Relaxed surfaces of Ga5Sb3Te3 (Pmm2)

Miller indices refer to the conventional cell with roughly a = 4.3 Å, b = 12.8 Å, c = 6.1 Å. A slab's termination, or an adsorbate's site, needn't be the most stable one. Unless it was free, the lattice is the bulk crystal's, which may come from another functional.

A (010) slab with H added as an adsorbate (20 Ga, 1 H, 12 Sb and 12 Te atoms), relaxed in r2SCAN+rVV10 with the first 34 atoms held:
45
Lattice="8.5058 0 0 0 12.1496 0 0 0 27.0285" pbc="T T F"
Te 0 7.944 6.128
Te 4.253 7.944 6.128
Te 2.126 10.159 7.71
Te 6.379 10.159 7.71
Te 2.126 4.481 7.775
Te 6.379 4.481 7.775
Ga 0 6.155 7.872
Ga 4.253 6.155 7.872
Ga 0 11.548 8.587
Ga 4.253 11.548 8.587
Sb 0 1.637 9.988
Sb 4.253 1.637 9.988
Ga 2.126 3.193 10.079
Ga 6.379 3.193 10.079
Ga 2.126 8.954 10.13
Ga 6.379 8.954 10.13
Sb 0 7.439 10.167
Sb 4.253 7.439 10.167
Ga 0 0.046 12.103
Ga 4.253 0.046 12.103
Sb 2.126 10.644 12.159
Sb 6.379 10.644 12.159
Sb 2.126 4.569 12.37
Sb 6.379 4.569 12.37
Ga 0 6.121 12.425
Ga 4.253 6.121 12.425
Sb 0 1.364 14.361
Sb 4.253 1.364 14.361
Ga 2.126 2.879 14.398
Ga 6.379 2.879 14.398
Ga 2.126 9.268 14.45
Ga 6.379 9.268 14.45
Sb 0 7.712 14.541
Sb 4.253 7.712 14.541
Ga 4.235 5.215 15.468
Te 6.475 4.332 16.641
Ga 0.017 6.022 16.579
Ga 4.367 12.108 16.607
Ga 8.36 12.13 16.608
Te 2.027 4.242 16.693
Te 6.371 10.359 16.768
Te 2.109 10.623 16.81
H 0.037 6.741 17.958
Te 4.951 1.381 18.693
Te 7.739 1.299 18.759

A (010) slab (20 Ga, 12 Sb and 12 Te atoms), relaxed in r2SCAN+rVV10 with the first 34 atoms held:
44
Lattice="8.5058 0 0 0 12.1496 0 0 0 27.0285" pbc="T T F"
Te 0 7.944 6.128
Te 4.253 7.944 6.128
Te 2.126 10.159 7.71
Te 6.379 10.159 7.71
Te 2.126 4.481 7.775
Te 6.379 4.481 7.775
Ga 0 6.155 7.872
Ga 4.253 6.155 7.872
Ga 0 11.548 8.587
Ga 4.253 11.548 8.587
Sb 0 1.637 9.988
Sb 4.253 1.637 9.988
Ga 2.126 3.193 10.079
Ga 6.379 3.193 10.079
Ga 2.126 8.954 10.13
Ga 6.379 8.954 10.13
Sb 0 7.439 10.167
Sb 4.253 7.439 10.167
Ga 0 0.046 12.103
Ga 4.253 0.046 12.103
Sb 2.126 10.644 12.159
Sb 6.379 10.644 12.159
Sb 2.126 4.569 12.37
Sb 6.379 4.569 12.37
Ga 0 6.121 12.425
Ga 4.253 6.121 12.425
Sb 0 1.364 14.361
Sb 4.253 1.364 14.361
Ga 2.126 2.879 14.398
Ga 6.379 2.879 14.398
Ga 2.126 9.268 14.45
Ga 6.379 9.268 14.45
Sb 0 7.712 14.541
Sb 4.253 7.712 14.541
Ga 4.224 5.562 16.015
Ga 4.386 0.012 16.631
Te 2.056 4.329 16.637
Te 6.438 4.427 16.574
Ga 8.384 12.101 16.597
Te 6.365 10.373 16.769
Te 2.148 10.629 16.813
Ga 0.005 6.477 17.145
Te 7.805 1.496 18.606
Te 5.033 1.302 18.79
